Relaxed structures: InAs0.375P0.0625Sb0.5625/In0.1875Ga0.8125Sb on In0.375Ga0.625Sb(001)

Each layer is strained to the substrate's lattice, and an alloy is one quasirandom cell.

Bulk InAs0.375P0.0625Sb0.5625, strained in its (001) plane (6 As, 16 In, 1 P and 9 Sb atoms), relaxed in r2SCAN+rVV10:
32
Lattice="8.8615 0 0 0 8.8615 0 0 0 12.742" pbc="T T T"
In 0.001 4.327 0.659
In 4.429 4.306 0.693
In 0.1 0.098 0.775
In 4.324 0.114 0.807
As 2.19 0.078 2.377
Sb 6.664 0.062 2.38
Sb 2.194 4.379 2.375
Sb 6.668 4.358 2.377
In 2.208 6.762 3.867
In 6.647 6.641 3.981
In 2.085 2.124 4.052
In 6.805 2.209 4.166
P 0.049 2.175 5.642
Sb 4.409 2.186 5.616
Sb 0.036 6.669 5.628
Sb 4.389 6.687 5.626
In 0.102 4.281 7.13
In 0.011 0.135 7.23
In 4.316 4.418 7.253
In 4.432 0.028 7.357
As 2.19 0.051 8.775
As 6.679 0.073 8.77
As 2.177 4.367 8.781
Sb 6.67 4.384 8.773
In 2.191 6.643 10.158
In 2.212 2.202 10.349
In 6.664 6.763 10.258
In 6.644 2.12 10.45
As 0.03 2.173 11.882
As 4.396 2.171 11.884
Sb 0.032 6.68 11.902
Sb 4.395 6.676 11.897

A superlattice of the two layers (7 As, 20 Ga, 28 In, 2 P and 39 Sb atoms), relaxed in r2SCAN:
96
Lattice="8.8615 0 0 0 8.8615 0 0 0 37.4688" pbc="T T T"
In 0.003 4.437 0.646
In 0.074 8.856 0.731
In 4.342 0.038 0.787
In 4.431 4.389 0.774
As 2.179 0.041 2.329
Sb 6.669 0.025 2.373
Sb 2.169 4.411 2.39
Sb 6.697 4.394 2.394
In 2.203 6.778 3.889
In 2.074 2.105 4.001
In 6.65 6.645 4.024
In 6.819 2.201 4.127
P 0.054 2.167 5.617
Sb 4.407 2.183 5.564
Sb 0.042 6.67 5.649
Sb 4.383 6.687 5.638
In 0.102 4.266 7.122
In 0.013 0.14 7.22
In 4.313 4.398 7.231
In 4.431 0.046 7.334
As 6.678 0.085 8.745
As 2.193 0.058 8.751
As 2.18 4.362 8.765
Sb 6.665 4.386 8.757
In 2.194 6.65 10.131
In 6.666 6.778 10.232
In 2.21 2.197 10.327
In 6.648 2.121 10.429
As 4.394 2.151 11.85
As 0.033 2.167 11.86
Sb 0.036 6.691 11.877
Sb 4.396 6.699 11.868
In 0.001 4.328 13.361
In 4.427 4.306 13.353
In 0.111 0.103 13.51
In 4.312 0.122 13.549
Sb 2.214 4.386 15.044
Sb 6.646 4.358 15.041
As 2.186 0.097 15.144
Sb 6.667 0.079 15.103
In 6.634 6.627 16.646
In 2.219 6.732 16.574
In 2.099 2.193 16.785
In 6.782 2.247 16.864
P 0.027 2.308 18.341
Sb 0.018 6.558 18.289
Sb 4.408 6.66 18.335
Sb 4.42 2.204 18.386
Ga 0.024 4.288 19.729
In 0.001 0.128 19.754
Ga 4.409 4.437 19.815
Ga 4.431 8.853 19.842
Sb 2.213 4.401 21.3
Sb 6.649 4.404 21.26
Sb 2.296 0.011 21.374
Sb 6.567 0.013 21.371
Ga 2.272 2.224 22.841
Ga 6.59 2.236 22.827
Ga 2.232 6.621 22.798
Ga 6.629 6.615 22.784
Sb 8.859 2.213 24.216
Sb 8.858 6.64 24.224
Sb 4.434 6.628 24.343
Sb 4.434 2.224 24.407
In 8.859 0 25.905
In 0 4.424 25.906
Ga 4.432 4.442 25.878
Ga 4.434 8.843 25.889
Sb 2.327 4.432 27.467
Sb 6.535 4.431 27.468
Sb 2.311 8.855 27.495
Sb 6.552 8.855 27.496
Ga 2.276 2.233 28.967
Ga 6.586 2.231 28.966
Ga 2.273 6.624 28.97
Ga 6.589 6.626 28.967
Sb 8.86 2.304 30.375
Sb 8.859 6.556 30.371
Sb 4.434 2.216 30.535
Sb 4.434 6.641 30.532
Ga 4.44 4.431 32.024
Ga 8.851 4.436 31.968
In 0.003 8.856 31.963
Ga 4.429 8.858 32.013
Sb 2.208 4.436 33.479
Sb 6.652 4.433 33.519
Sb 2.298 8.853 33.563
Sb 6.565 8.854 33.56
Ga 2.229 2.236 34.991
Ga 6.633 2.211 35.023
Ga 2.249 6.622 35.02
Ga 6.614 6.646 35.043
Sb 0.015 2.194 36.462
Sb 4.416 2.225 36.5
Sb 0.013 6.668 36.457
Sb 4.418 6.635 36.572
